Relaxed crystal structures

Y2Ge3 (Immm), relaxed in r2SCAN:
{"group": "Immm", "cell": {"a": 4.065, "b": 6.431, "c": 8.359}, "sites": [["Y", "4i", 0, 0, 0.2731], ["Ge", "2b", 0, 0.5, 0.5], ["Ge", "4g", 0, 0.3022, 0]]}

Y2CuGe4 (Amm2), relaxed in r2SCAN:
{"group": "Amm2", "cell": {"a": 3.977, "b": 4.072, "c": 16.998}, "sites": [["Y", "2a", 0, 0, 0], ["Y", "2b", 0.5, 0, 0.2108], ["Cu", "2a", 0, 0, 0.7832], ["Ge", "2a", 0, 0, 0.3645], ["Ge", "2a", 0, 0, 0.6457], ["Ge", "2b", 0.5, 0, 0.5564], ["Ge", "2b", 0.5, 0, 0.8641]]}

YGe3 (Cmcm), relaxed in PBEsol:
{"group": "Cmcm", "cell": {"a": 3.984, "b": 20.707, "c": 3.881}, "sites": [["Y", "4c", 0, 0.0822, 0.25], ["Ge", "4c", 0, 0.4607, 0.25], ["Ge", "4c", 0, 0.6892, 0.25], ["Ge", "4c", 0, 0.809, 0.25]]}

YNbGe (P4/nmm), relaxed in r2SCAN:
{"group": "P4/nmm", "origin": 2, "cell": {"a": 4.016, "c": 7.907}, "sites": [["Y", "2c", 0.25, 0.25, 0.3527], ["Nb", "2a", 0.75, 0.25, 0], ["Ge", "2c", 0.25, 0.25, 0.7576]]}

Y2CuGe4 (P-1), relaxed in r2SCAN:
{"group": "P-1", "cell": {"a": 5.723, "b": 5.759, "c": 8.627, "alpha": 80.01, "beta": 79.61, "gamma": 88.05}, "sites": [["Y", "2i", 0.0697, 0.8179, 0.2184], ["Y", "2i", 0.5668, 0.3254, 0.2058], ["Cu", "2i", 0.9962, 0.7182, 0.6408], ["Ge", "2i", 0.892, 0.6518, 0.9218], ["Ge", "2i", 0.4059, 0.1449, 0.8958], ["Ge", "2i", 0.2808, 0.0196, 0.4995], ["Ge", "2i", 0.7223, 0.5231, 0.4993]]}
